Relaxed structures from a DFT study of these cases:
- an O vacancy with added Cl near the interface of amorphous Al2O3 on bixbyite In2O3(001)
- an O vacancy near the interface of amorphous Al2O3 on bixbyite In2O3(001)

They can include metastable forms and reference structures, such as a clean host or a free molecule. Learned potentials proposed many of the starting structures, and made any amorphous part.

A periodic cell (Al44In48O137, charge +1, net moment 1 μB), relaxed in HSE06:
229
Lattice="10.1571 0 0 0 10.1571 0 0 0 26.5713" pbc="T T T"
O 9.599 3.231 0.004
O 6.456 3.994 0.189
O 1.959 4.495 0.276
O 3.877 9.486 0.362
In 2.683 7.788 0.958
In 7.881 2.692 1.133
In 0.095 4.951 1.103
In 0.22 9.849 1.086
In 7.621 7.765 1.157
In 5.295 0.577 1.257
In 2.722 2.789 1.253
In 5.365 5.44 1.28
O 9.318 1.249 2.115
O 6.319 9.1 2.139
O 1.197 6.437 2.151
O 4.196 4.053 2.252
O 4.009 6.801 2.332
O 1.717 9.177 2.425
O 8.743 4.139 2.496
O 6.8 6.355 2.538
O 9.078 8.675 2.485
O 3.667 1.345 2.561
O 6.499 1.736 2.642
O 1.375 3.635 2.692
In 7.825 0.133 3.335
In 2.652 5.254 3.322
In 9.977 2.685 3.694
In 0.48 7.767 3.655
In 5.517 7.777 3.671
In 4.915 2.688 3.772
In 2.66 0.166 4
In 7.79 5.235 4.07
O 1.344 1.711 4.849
O 6.435 3.696 4.843
O 9.103 6.82 4.817
O 4.002 8.737 4.764
O 8.741 1.285 4.881
O 3.652 4.149 4.92
O 1.723 6.367 4.889
O 6.785 9.203 4.862
O 6.313 6.451 5.243
O 1.244 9.123 5.216
O 4.09 1.35 5.288
O 9.198 4.045 5.272
In 0.146 0.508 6.227
In 2.676 2.721 6.229
In 7.769 2.709 6.233
In 5.208 4.916 6.24
In 0.148 5.601 6.227
In 2.66 7.792 6.216
In 7.746 7.793 6.21
In 5.222 9.981 6.205
O 6.331 1.376 7.186
O 1.254 4.064 7.221
O 4.081 6.452 7.204
O 9.169 9.139 7.187
O 3.631 9.223 7.545
O 1.701 1.307 7.597
O 6.782 4.136 7.58
O 8.716 6.377 7.569
O 6.402 8.768 7.628
O 9.106 1.748 7.654
O 4.012 3.684 7.681
O 1.322 6.83 7.657
In 7.743 0.187 8.396
In 2.666 5.257 8.43
In 4.848 7.811 8.73
In 0.482 2.722 8.767
In 5.559 2.723 8.77
In 9.927 7.8 8.756
In 2.666 0.197 9.098
In 7.736 5.266 9.098
O 6.38 6.836 9.844
O 6.783 1.314 9.935
O 4 1.771 9.948
O 9.091 3.676 9.913
O 1.301 8.798 9.867
O 8.701 9.237 9.945
O 1.691 4.145 9.995
O 3.623 6.396 9.964
O 6.332 4.082 10.346
O 9.142 6.452 10.341
O 4.075 9.179 10.299
O 1.232 1.396 10.378
In 2.661 7.853 11.249
In 5.198 0.547 11.29
In 2.655 2.727 11.35
In 7.764 2.73 11.299
In 0.095 4.894 11.297
In 5.205 5.635 11.282
In 7.676 7.815 11.258
In 0.093 10.023 11.29
O 1.232 6.432 12.235
O 6.266 9.158 12.232
O 4.072 4.116 12.29
O 9.156 1.376 12.427
O 6.437 1.774 12.624
O 6.714 6.416 12.628
O 9.048 8.758 12.63
O 1.658 9.205 12.621
O 8.719 4.165 12.747
O 3.96 6.928 12.695
O 3.641 1.398 12.826
O 1.322 3.71 12.779
In 2.692 5.351 13.398
In 7.653 0.118 13.468
In 0.327 7.686 13.645
In 4.985 2.787 13.806
In 9.973 2.756 13.892
In 5.453 7.797 13.905
In 2.576 0.125 14.192
In 7.51 5.218 14.193
O 8.877 6.721 14.93
O 7.016 8.844 14.859
O 4.274 9.277 14.874
O 1.028 1.421 14.996
O 1.74 6.605 15.082
O 3.392 4.54 15.182
O 8.66 0.811 15.327
O 6.02 1.52 15.266
O 5.793 6.024 15.265
O 0.954 9.028 15.261
O 8.59 3.515 15.477
Al 7.56 2.055 15.936
Al 7.985 7.919 15.923
Al 0.007 0.194 16.022
Al 4.871 0.347 16.024
O 3.363 1.295 16.078
O 1.054 3.753 16.148
Al 4.69 5.089 16.289
Al 2.047 5.251 16.289
Al 0.912 7.621 16.401
Al 1.877 2.139 16.598
Al 9.669 4.51 16.831
O 9.368 8.598 16.902
O 5.214 3.675 17.111
O 0.487 6.006 17.109
O 7.036 7.557 17.331
O 0.701 0.982 17.482
O 8.012 4.93 17.499
O 3.35 5.725 17.458
O 5.598 9.945 17.522
O 7.47 1.976 17.671
O 1.39 8.355 17.988
O 2.478 2.873 18.241
O 9.8 3.645 18.434
Al 7.62 6.321 18.427
Al 4.275 3.155 18.451
Al 8.011 3.427 18.542
Al 5.862 8.304 18.507
Al 9.862 8.236 18.624
Al 6.516 0.818 18.731
O 4.157 7.91 18.803
Al 2.638 8.632 19.218
Al 0.839 0.712 19.257
Al 1.172 3.522 19.345
Al 3.467 6.125 19.323
O 5.008 1.747 19.382
O 6.229 6.569 19.39
O 8.94 6.982 19.478
O 6.855 9.391 19.548
O 4.346 4.478 19.633
O 2.518 0.185 19.659
O 9.743 9.634 19.658
O 6.925 3.903 19.77
O 7.719 1.437 20.117
O 0.456 2.125 20.245
O 1.95 4.853 20.168
O 2.167 7.266 20.203
Al 5.967 5.305 20.616
Al 8.203 9.874 20.723
Al 3.982 0.971 20.766
Al 6.51 2.57 20.979
O 4.329 6.263 21.148
Al 8.592 6.785 21.307
Al 3.724 4.171 21.369
O 3.123 2.425 21.478
Al 9.309 2.254 21.583
Al 1.725 6.127 21.581
O 7.332 5.681 21.748
O 5.567 1.212 21.762
O 5.468 3.941 21.82
O 7.897 8.381 21.804
O 3.766 9.491 21.76
O 10.105 6.109 21.971
O 9.187 0.534 22.061
O 7.804 2.958 22.133
Al 4.021 7.7 22.172
O 0.181 3.395 22.493
O 2.525 4.647 22.607
Al 1.855 2.851 22.803
O 2.428 7.332 22.813
O 1.523 0.974 22.96
Al 6.982 4.238 23.118
Al 2.971 10.154 23.198
Al 0.041 0.084 23.433
Al 10.015 4.958 23.395
Al 6.952 8.309 23.364
Al 5.751 1.196 23.51
O 5.244 7.723 23.471
O 0.148 8.572 23.961
O 6.917 10.029 24.004
O 4.126 0.93 24.132
O 6.196 2.735 24.192
O 8.484 4.711 24.168
O 6.169 5.394 24.194
O 7.984 7.413 24.444
O 0.915 5.879 24.541
Al 1.793 7.689 24.513
O 1.669 3.176 24.584
O 2.539 9.335 24.642
O 9.519 1.065 24.801
Al 4.859 6.343 24.905
Al 2.353 4.877 25.182
O 4.13 4.584 25.294
Al 7.537 5.842 25.255
Al 7.951 0.365 25.394
O 3.163 6.804 25.447
Al 9.487 7.804 25.417
Al 0.493 2.277 25.584
Al 5.285 3.269 25.6
Al 3.239 0.474 25.754
O 6.051 6.726 26.301
O 0.911 8.094 26.336
O 8.642 9.166 26.33
O 4.23 2.008 26.445
O 1.609 1.183 26.529
O 6.963 1.17 26.541
O 8.82 6.365 26.549

A periodic cell (Al44In48O137), relaxed in HSE06:
229
Lattice="10.1571 0 0 0 10.1571 0 0 0 26.5713" pbc="T T T"
O 9.575 3.155 0.02
O 6.507 3.939 0.219
O 1.947 4.472 0.183
O 3.862 9.404 0.352
In 2.652 7.713 0.934
In 0.107 4.904 1.047
In 0.211 9.788 1.099
In 7.879 2.639 1.174
In 2.721 2.786 1.202
In 5.324 5.382 1.221
In 7.607 7.704 1.158
In 5.263 0.515 1.272
O 9.312 1.198 2.128
O 1.185 6.391 2.135
O 6.31 9.052 2.136
O 4.187 4.006 2.242
O 3.993 6.751 2.304
O 1.712 9.118 2.426
O 3.647 1.315 2.545
O 8.76 4.112 2.495
O 6.768 6.298 2.517
O 9.067 8.623 2.481
O 6.484 1.683 2.654
O 1.376 3.604 2.653
In 7.823 0.093 3.342
In 2.644 5.218 3.311
In 9.983 2.666 3.687
In 0.482 7.728 3.651
In 5.503 7.731 3.657
In 4.907 2.66 3.764
In 2.651 0.142 3.988
In 7.788 5.211 4.052
O 4 8.714 4.746
O 1.347 1.7 4.839
O 6.433 3.676 4.826
O 9.098 6.798 4.806
O 8.743 1.266 4.874
O 3.651 4.132 4.907
O 1.724 6.348 4.877
O 6.779 9.173 4.852
O 6.314 6.432 5.229
O 1.242 9.109 5.208
O 4.083 1.33 5.274
O 9.203 4.03 5.264
In 0.15 0.501 6.225
In 2.682 2.712 6.226
In 7.773 2.7 6.225
In 5.21 4.905 6.231
In 0.145 5.59 6.228
In 2.661 7.784 6.21
In 7.746 7.778 6.207
In 5.225 9.971 6.193
O 6.333 1.374 7.161
O 1.268 4.064 7.207
O 4.086 6.452 7.188
O 9.17 9.132 7.174
O 3.631 9.226 7.531
O 1.709 1.305 7.585
O 9.12 1.744 7.64
O 6.791 4.139 7.56
O 8.723 6.376 7.556
O 1.322 6.832 7.646
O 6.404 8.769 7.611
O 4.02 3.686 7.668
In 7.747 0.188 8.386
In 2.676 5.267 8.429
In 4.846 7.828 8.726
In 0.498 2.729 8.762
In 5.575 2.734 8.766
In 9.936 7.811 8.758
In 2.683 0.218 9.101
In 7.742 5.276 9.091
O 6.392 6.858 9.811
O 6.802 1.333 9.901
O 4.015 1.792 9.928
O 9.111 3.7 9.867
O 3.621 6.441 9.948
O 1.312 8.818 9.862
O 8.716 9.254 9.936
O 1.698 4.165 9.98
O 6.349 4.1 10.333
O 9.152 6.472 10.323
O 4.087 9.208 10.295
O 1.259 1.421 10.371
In 5.204 0.583 11.305
In 7.818 2.737 11.265
In 0.117 4.926 11.29
In 5.212 5.681 11.262
In 7.682 7.838 11.256
In 2.666 7.892 11.266
In 0.115 10.047 11.295
In 2.691 2.765 11.359
O 4.042 4.206 12.213
O 1.236 6.476 12.241
O 6.278 9.184 12.22
O 9.209 1.396 12.427
O 6.512 1.749 12.563
O 6.694 6.473 12.592
O 9.066 8.778 12.619
O 1.678 9.265 12.631
O 8.762 4.177 12.68
O 3.952 6.99 12.708
O 3.736 1.506 12.822
O 1.354 3.754 12.781
In 2.705 5.39 13.411
In 7.681 0.141 13.471
In 5.278 3.034 13.717
In 0.302 7.692 13.671
In 9.985 2.829 13.873
In 5.447 7.87 13.9
In 2.612 0.248 14.146
In 7.346 5.128 14.121
O 7.041 8.871 14.848
O 8.814 6.634 14.868
O 4.3 9.418 14.85
O 1.081 1.525 14.989
O 1.697 6.68 15.113
O 6.101 1.621 15.235
O 3.416 4.696 15.216
O 8.688 0.849 15.316
O 5.809 6.229 15.347
O 0.919 9.096 15.269
O 8.735 3.524 15.55
Al 4.891 0.535 15.949
Al 7.632 2.12 15.943
Al 7.913 7.806 15.866
Al 0.068 0.328 15.952
O 3.377 1.406 16.141
O 1.147 3.843 16.246
Al 4.743 5.185 16.3
Al 2.109 5.37 16.355
Al 0.838 7.683 16.412
Al 1.904 2.233 16.659
Al 9.728 4.567 16.874
O 9.296 8.442 16.873
O 5.192 3.763 17.182
O 0.533 6.066 17.184
O 6.95 7.621 17.337
O 5.652 10.154 17.435
O 0.689 1.043 17.477
O 8.032 4.988 17.517
O 3.47 5.864 17.488
O 7.531 2.059 17.687
O 1.298 8.447 18.002
Al 5.839 8.598 18.291
O 2.46 2.913 18.355
Al 7.446 6.337 18.404
Al 4.255 3.209 18.511
O 9.832 3.755 18.54
Al 8.047 3.508 18.57
Al 9.744 8.222 18.586
Al 6.548 0.938 18.729
O 4.222 8.137 18.751
Al 0.8 0.684 19.242
O 5.939 6.32 19.22
Al 2.61 8.631 19.151
Al 3.987 6.315 19.253
O 5.003 1.773 19.415
Al 1.17 3.509 19.498
O 8.757 7.013 19.475
O 6.832 9.442 19.483
O 9.68 9.614 19.648
O 2.477 0.16 19.675
O 4.236 4.478 19.747
O 6.901 3.865 19.789
O 2.295 7.143 20.02
O 7.699 1.431 20.139
O 0.404 2.07 20.269
O 1.861 4.645 20.654
Al 5.925 5.213 20.657
Al 8.155 9.883 20.715
Al 3.966 0.942 20.768
Al 6.497 2.537 21.004
O 4.447 6.338 21.178
Al 8.505 6.811 21.292
Al 1.618 6.263 21.395
O 3.095 2.339 21.52
Al 3.633 4.117 21.488
Al 9.331 2.231 21.64
O 7.288 5.679 21.716
O 5.566 1.164 21.78
O 7.805 8.395 21.794
O 3.75 9.456 21.767
O 5.452 3.885 21.853
O 10.044 6.159 21.911
O 9.146 0.503 22.081
O 7.813 2.947 22.146
Al 4.029 7.688 22.207
O 0.226 3.368 22.558
O 2.378 7.267 22.704
Al 1.896 2.757 22.923
O 1.479 0.897 22.966
Al 6.944 4.187 23.136
O 2.83 4.386 23.068
Al 2.942 10.117 23.189
Al 9.984 4.959 23.342
Al 0.003 0.022 23.438
Al 6.91 8.302 23.38
Al 5.712 1.161 23.527
O 5.215 7.721 23.53
O 0.131 8.507 23.941
O 6.878 10.003 24.033
O 4.084 0.89 24.139
O 8.46 4.704 24.132
O 6.179 2.694 24.214
O 6.142 5.367 24.183
O 7.967 7.393 24.424
O 0.919 5.81 24.466
Al 1.772 7.592 24.461
O 2.532 9.245 24.608
O 1.674 2.976 24.689
O 9.483 0.987 24.817
Al 4.859 6.313 24.927
Al 2.425 4.733 25.021
Al 7.525 5.822 25.234
O 3.157 6.739 25.345
Al 7.916 0.315 25.42
Al 9.472 7.765 25.411
O 4.215 4.565 25.544
Al 0.455 2.164 25.634
Al 5.323 3.192 25.671
Al 3.206 0.39 25.754
O 6.072 6.705 26.295
O 0.9 8.025 26.314
O 8.624 9.114 26.338
O 4.221 1.928 26.453
O 8.817 6.321 26.521
O 1.576 1.062 26.568
O 6.932 1.13 26.559

A periodic cell (Al44In48O137), relaxed in HSE06:
229
Lattice="10.1571 0 0 0 10.1571 0 0 0 26.5713" pbc="T T T"
O 1.588 1.073 -0.001
O 9.588 3.17 0.021
O 6.53 3.954 0.212
O 1.961 4.505 0.185
O 3.866 9.411 0.346
In 2.647 7.729 0.939
In 0.112 4.918 1.045
In 0.212 9.8 1.099
In 7.887 2.65 1.173
In 2.728 2.801 1.193
In 5.316 5.387 1.198
In 7.609 7.709 1.155
In 5.266 0.524 1.27
O 9.312 1.206 2.127
O 1.183 6.402 2.139
O 6.31 9.058 2.133
O 4.192 4.015 2.243
O 3.989 6.757 2.291
O 1.71 9.126 2.428
O 3.647 1.321 2.542
O 8.764 4.119 2.497
O 6.762 6.3 2.509
O 9.065 8.63 2.483
O 1.378 3.608 2.647
O 6.486 1.689 2.654
In 7.819 0.096 3.34
In 2.644 5.222 3.307
In 5.5 7.73 3.648
In 9.983 2.671 3.684
In 0.475 7.731 3.653
In 4.903 2.66 3.761
In 2.649 0.144 3.985
In 7.778 5.209 4.047
O 3.995 8.708 4.742
O 1.34 1.698 4.836
O 6.425 3.674 4.829
O 9.091 6.794 4.806
O 8.738 1.266 4.873
O 3.643 4.129 4.908
O 1.718 6.343 4.877
O 6.774 9.17 4.85
O 6.304 6.427 5.226
O 1.239 9.107 5.208
O 4.076 1.326 5.274
O 9.193 4.027 5.264
In 0.142 0.497 6.221
In 2.672 2.706 6.224
In 7.763 2.694 6.224
In 5.201 4.898 6.232
In 0.136 5.585 6.224
In 2.654 7.777 6.207
In 7.737 7.771 6.202
In 5.216 9.961 6.189
O 6.322 1.363 7.159
O 1.254 4.056 7.208
O 4.074 6.439 7.189
O 9.162 9.123 7.167
O 3.623 9.215 7.529
O 1.696 1.299 7.582
O 9.107 1.739 7.641
O 6.776 4.127 7.567
O 8.709 6.365 7.559
O 1.311 6.824 7.644
O 6.393 8.754 7.611
O 4.005 3.674 7.673
In 7.736 0.176 8.378
In 2.656 5.253 8.432
In 4.839 7.808 8.722
In 0.478 2.728 8.764
In 5.556 2.718 8.769
In 9.922 7.794 8.755
In 2.668 0.203 9.093
In 7.73 5.259 9.097
O 6.375 6.835 9.831
O 6.783 1.313 9.896
O 3.996 1.771 9.944
O 9.089 3.688 9.884
O 3.61 6.419 9.944
O 1.302 8.8 9.864
O 8.7 9.231 9.92
O 1.669 4.157 9.989
O 6.326 4.085 10.339
O 9.139 6.451 10.33
O 4.069 9.183 10.285
O 1.244 1.406 10.355
In 5.192 0.54 11.287
In 7.786 2.721 11.27
In 0.085 4.909 11.329
In 5.185 5.657 11.269
In 7.679 7.805 11.262
In 2.663 7.865 11.262
In 0.095 10.039 11.265
In 2.646 2.744 11.363
O 4.004 4.173 12.218
O 1.225 6.474 12.249
O 6.268 9.141 12.203
O 9.186 1.39 12.378
O 6.455 1.724 12.555
O 6.717 6.421 12.632
O 9.06 8.77 12.596
O 1.688 9.273 12.626
O 8.719 4.15 12.72
O 3.963 6.953 12.701
O 1.31 3.727 12.793
O 3.667 1.459 12.853
In 7.671 0.146 13.423
In 2.683 5.367 13.436
In 0.394 7.81 13.645
In 5.08 2.87 13.741
In 9.964 2.76 13.917
In 5.46 7.816 13.925
In 7.063 4.854 14.026
In 2.573 0.191 14.244
O 7.029 8.893 14.807
O 4.304 9.363 14.862
O 1.06 1.47 15.047
O 1.808 6.597 15.091
O 8.709 0.925 15.215
O 6.07 1.583 15.244
O 3.447 4.555 15.204
O 5.803 6.134 15.315
O 9.304 7.17 15.306
O 0.964 9.084 15.345
O 8.693 3.556 15.535
Al 7.607 2.122 15.921
Al 4.9 0.465 15.973
Al 8.025 8.18 15.979
Al 10.146 0.256 16.089
O 3.388 1.351 16.159
O 1.145 3.771 16.227
Al 4.75 5.112 16.295
Al 0.745 7.512 16.288
Al 2.135 5.285 16.35
Al 1.903 2.18 16.671
Al 9.743 4.5 16.888
O 9.093 9.143 17.045
O 5.234 3.713 17.186
O 0.585 5.956 17.18
O 7.019 7.631 17.3
O 5.691 10.09 17.441
O 0.712 1.065 17.545
O 8.06 4.95 17.532
O 3.496 5.798 17.466
O 7.541 2.034 17.666
O 1.168 8.36 17.931
Al 5.861 8.527 18.33
O 2.483 2.923 18.363
Al 7.488 6.33 18.354
Al 4.276 3.205 18.519
Al 8.051 3.469 18.581
O 9.841 3.705 18.557
Al 9.655 8.431 18.577
Al 6.564 0.907 18.716
O 4.188 8.125 18.66
Al 2.547 8.599 19.023
Al 3.974 6.324 19.223
O 5.963 6.379 19.165
Al 0.832 0.731 19.305
O 5.011 1.753 19.401
O 8.762 7.098 19.415
Al 1.196 3.526 19.503
O 6.847 9.428 19.51
O 2.485 0.113 19.64
O 4.261 4.496 19.742
O 6.888 3.881 19.767
O 9.732 9.677 19.777
O 2.306 7.13 19.953
O 7.702 1.453 20.115
O 0.451 2.11 20.332
Al 5.934 5.251 20.622
O 1.889 4.655 20.671
Al 3.991 0.932 20.757
Al 8.158 9.932 20.758
Al 6.516 2.562 20.993
O 4.482 6.395 21.132
Al 8.518 6.86 21.241
Al 1.619 6.297 21.345
O 3.121 2.336 21.518
Al 3.654 4.117 21.489
Al 9.371 2.278 21.684
O 7.304 5.726 21.667
O 5.598 1.185 21.776
O 5.474 3.919 21.843
O 7.83 8.429 21.806
O 3.773 9.486 21.768
O 10.05 6.191 21.872
O 9.125 0.565 22.13
O 7.838 2.998 22.119
Al 4.046 7.715 22.184
O 0.258 3.409 22.595
O 2.388 7.285 22.661
Al 1.927 2.778 22.942
O 1.485 0.921 22.972
Al 6.951 4.216 23.118
O 2.884 4.38 23.087
Al 2.954 10.144 23.182
Al 9.989 5.008 23.324
Al 6.922 8.318 23.38
Al 0.011 0.045 23.45
Al 5.725 1.178 23.525
O 5.225 7.74 23.518
O 0.142 8.525 23.938
O 6.884 10.018 24.039
O 4.095 0.912 24.138
O 8.467 4.738 24.113
O 6.194 2.715 24.204
O 6.151 5.392 24.166
O 0.932 5.839 24.447
O 7.978 7.414 24.427
Al 1.784 7.604 24.428
O 2.548 9.255 24.593
O 1.707 2.988 24.709
O 9.497 1.001 24.836
Al 4.873 6.337 24.913
Al 2.451 4.76 25.023
Al 7.533 5.84 25.228
O 3.163 6.737 25.305
Al 7.924 0.327 25.425
Al 9.486 7.78 25.412
Al 0.471 2.182 25.639
O 4.244 4.586 25.574
Al 3.214 0.401 25.749
Al 5.343 3.201 25.67
O 6.081 6.723 26.287
O 0.911 8.044 26.316
O 8.631 9.125 26.342
O 4.235 1.94 26.453
O 8.828 6.333 26.518
O 6.936 1.146 26.558

A periodic cell (Al44In48O138), relaxed in r2SCAN:
230
Lattice="10.1571 0 0 0 10.1571 0 0 0 26.5713" pbc="T T T"
O 6.552 4.002 0.125
O 1.953 4.518 0.19
O 3.866 9.408 0.325
In 2.644 7.713 0.918
In 0.089 4.93 1.025
In 7.875 2.659 1.138
In 7.587 7.706 1.134
In 0.201 9.788 1.067
In 5.262 0.525 1.249
In 2.706 2.791 1.178
In 5.298 5.385 1.18
O 9.303 1.203 2.096
O 1.179 6.403 2.122
O 6.299 9.06 2.123
O 4.193 3.997 2.218
O 3.984 6.753 2.294
O 1.71 9.122 2.403
O 3.641 1.313 2.525
O 8.752 4.116 2.473
O 6.753 6.288 2.494
O 9.059 8.618 2.457
O 6.488 1.701 2.623
O 1.369 3.604 2.638
In 7.816 0.089 3.319
In 2.643 5.215 3.294
In 0.473 7.728 3.64
In 5.497 7.718 3.642
In 4.901 2.65 3.748
In 9.976 2.657 3.666
In 2.649 0.13 3.97
In 7.777 5.2 4.034
O 3.993 8.696 4.737
O 1.34 1.687 4.821
O 6.43 3.655 4.815
O 9.093 6.786 4.792
O 6.776 9.161 4.841
O 8.734 1.249 4.859
O 3.644 4.119 4.895
O 1.722 6.33 4.868
O 9.199 4.011 5.249
O 6.308 6.415 5.22
O 1.239 9.091 5.198
O 4.083 1.31 5.265
In 0.145 0.479 6.212
In 2.677 2.688 6.215
In 7.768 2.678 6.217
In 5.21 4.88 6.226
In 0.146 5.567 6.212
In 2.663 7.759 6.202
In 7.743 7.758 6.197
In 5.22 9.944 6.19
O 6.326 1.345 7.17
O 1.261 4.035 7.201
O 4.093 6.424 7.189
O 9.173 9.104 7.167
O 8.724 6.348 7.546
O 3.632 9.192 7.532
O 1.708 1.268 7.574
O 9.108 1.716 7.636
O 6.793 4.112 7.551
O 1.329 6.804 7.639
O 6.403 8.734 7.614
O 4.016 3.648 7.665
In 7.743 0.154 8.392
In 2.678 5.233 8.427
In 4.855 7.785 8.742
In 0.491 2.694 8.756
In 5.569 2.696 8.766
In 9.944 7.777 8.751
In 2.675 0.161 9.095
In 7.761 5.242 9.085
O 6.411 6.826 9.834
O 6.79 1.279 9.933
O 4.009 1.734 9.926
O 9.114 3.664 9.866
O 1.322 8.755 9.88
O 8.717 9.21 9.93
O 1.708 4.125 9.982
O 3.628 6.379 9.961
O 6.362 4.065 10.302
O 9.188 6.433 10.327
O 4.085 9.152 10.308
O 1.248 1.363 10.351
In 5.19 0.536 11.316
In 2.672 2.685 11.341
In 7.787 2.716 11.271
In 0.138 4.884 11.3
In 5.249 5.614 11.279
In 2.676 7.823 11.293
In 7.724 7.793 11.276
In 0.114 9.996 11.296
O 4.13 4.046 12.17
O 6.279 9.14 12.225
O 1.232 6.436 12.338
O 9.182 1.379 12.373
O 6.419 1.824 12.619
O 8.756 4.126 12.649
O 6.801 6.373 12.611
O 9.092 8.769 12.642
O 4.025 6.888 12.683
O 1.68 9.2 12.655
O 3.616 1.323 12.845
O 1.363 3.659 12.762
In 7.673 0.145 13.416
In 2.731 5.284 13.388
In 4.928 2.77 13.833
In 0.405 7.749 13.802
In 9.987 2.747 13.927
In 5.505 7.765 13.928
In 7.883 5.328 14.162
In 2.544 0.092 14.273
O 3.881 4.32 14.826
O 8.93 6.995 14.893
O 6.973 8.982 14.869
O 4.148 9.082 15.002
O 1.066 1.447 15.102
O 6.728 3.596 15.065
O 8.679 1.142 15.193
O 5.796 1.285 15.176
O 2.118 6.314 15.239
O 6.116 6.178 15.266
O 9.363 4.183 15.368
O 1.104 8.937 15.434
Al 7.256 2.026 15.776
Al 7.991 8.095 15.932
Al 4.763 0.202 16.064
Al 10.134 0.201 16.098
Al 6.004 4.743 16.234
O 3.338 1.214 16.308
Al 3.092 4.981 16.292
O 1.64 3.921 16.447
Al 1.715 7.358 16.658
Al 1.903 2.131 16.763
Al 0.081 4.801 16.756
O 9.123 9.078 16.912
O 4.635 4.098 17.153
O 0.178 6.53 17.242
O 7.041 7.638 17.34
O 7.461 4.886 17.366
O 0.601 1.115 17.546
O 7.326 2.099 17.541
O 5.637 9.982 17.515
O 3.03 6.25 17.59
O 1.437 8.574 17.986
Al 9.839 8.128 18.331
Al 8.012 3.506 18.413
O 9.785 3.981 18.372
Al 7.461 6.317 18.378
O 2.412 2.816 18.525
Al 5.863 8.426 18.469
Al 4.138 3.224 18.594
Al 6.524 0.868 18.699
O 4.178 8.217 18.94
O 5.945 6.502 19.225
Al 0.72 0.711 19.282
Al 3.781 6.414 19.297
Al 2.572 8.758 19.299
O 4.995 1.822 19.375
O 8.771 6.964 19.416
Al 1.084 3.589 19.474
O 6.821 9.423 19.562
O 9.724 9.514 19.619
O 6.898 3.923 19.695
O 4.195 4.582 19.706
O 2.417 0.282 19.776
O 7.694 1.455 20.019
O 2.18 7.25 20.109
O 0.26 2.177 20.205
O 1.81 4.719 20.625
Al 5.894 5.286 20.596
Al 8.209 9.863 20.654
Al 3.929 1.005 20.77
Al 6.491 2.568 20.908
O 4.373 6.353 21.188
Al 8.497 6.823 21.228
Al 1.551 6.308 21.45
O 3.086 2.425 21.525
Al 3.617 4.214 21.49
Al 9.309 2.284 21.643
O 5.549 1.209 21.727
O 7.252 5.716 21.678
O 5.434 3.928 21.774
O 7.847 8.402 21.787
O 3.728 9.482 21.762
O 9.993 6.167 21.942
O 9.14 0.544 22.031
O 7.78 2.986 22.076
Al 3.997 7.723 22.216
O 0.213 3.393 22.577
O 2.352 7.303 22.744
O 1.464 0.931 22.939
Al 1.895 2.801 22.922
Al 6.901 4.222 23.076
O 2.797 4.466 23.066
Al 2.916 10.138 23.183
Al 6.92 8.3 23.348
Al 10.139 0.044 23.399
Al 9.938 4.978 23.363
Al 5.709 1.173 23.476
O 5.203 7.753 23.519
O 0.099 8.533 23.924
O 6.881 10.017 23.988
O 4.084 0.903 24.111
O 8.409 4.683 24.119
O 6.096 5.387 24.141
O 6.153 2.72 24.153
O 7.939 7.367 24.414
O 0.871 5.835 24.488
Al 1.739 7.631 24.479
O 2.503 9.281 24.611
O 1.696 2.998 24.692
O 9.473 1.01 24.785
Al 4.843 6.357 24.902
Al 2.415 4.778 25.027
Al 7.479 5.782 25.242
O 3.135 6.76 25.339
Al 7.905 0.328 25.387
Al 9.438 7.754 25.382
O 4.208 4.588 25.55
Al 0.454 2.173 25.607
Al 5.324 3.212 25.627
Al 3.211 0.411 25.738
O 6.046 6.733 26.274
O 0.876 8.027 26.291
O 8.6 9.12 26.307
O 4.226 1.948 26.428
O 6.917 1.163 26.513
O 8.794 6.314 26.511
O 1.576 1.077 26.55
O 9.579 3.173 26.559
